Relaxed surfaces of ClO2F (P212121)

Miller indices refer to the conventional cell with roughly a = 5.9 Å, b = 7.8 Å, c = 5.0 Å. A slab's termination, or an adsorbate's site, needn't be the most stable one. Unless it was free, the lattice is the bulk crystal's, which may come from another functional.

A (101) slab (12 Cl, 12 F and 24 O atoms), relaxed in r2SCAN:
48
Lattice="8.0944 0 0 0 8.1711 0 0 0 24.0197" pbc="T T F"
O 0.856 6.436 6.682
O 3.835 4.781 7.042
F 4.043 7.837 6.968
O 5.27 1.79 7.082
Cl 4.193 1.193 7.804
F 1.203 0.395 7.905
Cl 0.372 6.989 7.901
O 7.106 7.418 7.874
F 7.092 4.413 8.093
Cl 7.96 2.874 8.174
O 1.215 3.334 8.204
Cl 4.135 5.265 8.347
O 3.036 5.851 9.045
O 4.521 0.752 9.12
F 4.308 3.738 9.235
O 7.469 2.348 9.404
O 5.811 6.399 10.707
F 0.899 7.788 10.86
O 2.119 1.762 11.002
O 0.679 4.788 10.989
Cl 1.044 1.157 11.72
F 6.22 0.375 11.864
Cl 5.357 7 11.92
O 4.005 7.451 11.901
Cl 4.789 2.915 12.1
O 6.141 3.366 12.119
F 3.926 4.461 12.155
Cl 1.008 5.243 12.299
O 1.373 0.702 13.03
O 8.028 5.847 13.018
F 1.153 3.702 13.16
O 4.336 2.313 13.312
O 2.678 6.434 14.616
F 5.838 7.823 14.785
O 5.625 4.838 14.9
O 7.11 1.765 14.975
Cl 6.012 1.179 15.673
Cl 2.186 6.96 15.846
O 0.837 7.42 15.816
F 3.055 0.327 15.927
Cl 1.68 2.903 16.119
O 3.041 3.332 16.145
F 0.849 4.48 16.115
Cl 5.954 5.278 16.215
O 4.877 5.876 16.938
O 6.312 0.695 16.978
F 6.104 3.752 17.051
O 1.196 2.35 17.337
